Relaxed point defects in Hf2SnN (P63/mmc)

Each is one defect in a periodic cell, named by the atoms that it adds and removes. Nearby atoms may have rearranged, and its site needn't be the most stable one. Unless it was free, the lattice is the bulk crystal's, which may come from another functional.

Sb in place of one Sn atom (Hf36N18SbSn17), relaxed in r2SCAN:
72
Lattice="-9.7565 0 0 4.8783 -8.4494 0 0 0 14.5033" pbc="T T T"
N -4.875 -8.447 0.006
N -1.631 -8.443 0.012
N 1.636 -8.444 0.01
N -6.501 -5.632 0.005
N -3.25 -5.632 0.006
N 0.003 -5.631 0.006
N -8.128 -2.815 0.006
N -4.875 -2.824 0.012
N -1.623 -2.815 0.006
Hf 0.003 -7.511 1.249
Hf -6.5 -1.875 1.248
Hf -3.251 -1.875 1.249
Hf -3.257 -7.504 1.283
Hf 3.263 -7.505 1.284
Hf -4.876 -4.702 1.283
Hf -1.624 -4.693 1.258
Hf 1.631 -4.694 1.258
Hf 0.003 -1.874 1.258
Sb -4.877 -6.571 3.626
Sn -1.597 -6.565 3.627
Sn 1.602 -6.564 3.627
Sn 0.003 -3.754 3.627
Sn -6.519 -3.733 3.627
Sn -3.231 -3.734 3.627
Sn -8.119 -0.963 3.627
Sn -1.632 -0.963 3.627
Sn -4.876 -0.937 3.627
Hf -3.256 -7.504 5.971
Hf 0.004 -7.511 6.005
Hf 3.265 -7.503 5.97
Hf -4.874 -4.701 5.971
Hf -1.623 -4.692 5.996
Hf 1.632 -4.693 5.996
Hf -6.498 -1.874 6.006
Hf -3.25 -1.874 6.006
Hf 0.004 -1.873 5.996
N -4.874 -8.446 7.249
N -1.629 -8.443 7.242
N 1.638 -8.443 7.243
N -6.499 -5.631 7.249
N -3.249 -5.631 7.249
N 0.004 -5.63 7.248
N -8.127 -2.814 7.248
N -4.874 -2.823 7.242
N -1.621 -2.814 7.248
Hf -4.874 -6.569 8.491
Hf -1.622 -6.572 8.501
Hf 1.63 -6.572 8.5
Hf -6.498 -3.751 8.501
Hf -3.25 -3.751 8.501
Hf 0.004 -3.753 8.505
Hf -8.124 -0.935 8.501
Hf -4.874 -0.936 8.509
Hf -1.624 -0.935 8.5
Sn -3.251 -7.507 10.879
Sn 0.004 -7.507 10.879
Sn 3.258 -7.507 10.879
Sn -4.875 -4.695 10.879
Sn -1.625 -4.694 10.879
Sn 1.633 -4.694 10.879
Sn -6.502 -1.876 10.879
Sn -3.247 -1.876 10.879
Sn 0.004 -1.872 10.879
Hf -4.875 -0.937 13.249
Hf -4.875 -6.57 13.266
Hf -1.623 -6.573 13.257
Hf 1.629 -6.573 13.257
Hf -6.499 -3.752 13.257
Hf -3.252 -3.752 13.257
Hf 0.003 -3.754 13.252
Hf -8.125 -0.936 13.257
Hf -1.625 -0.936 13.257
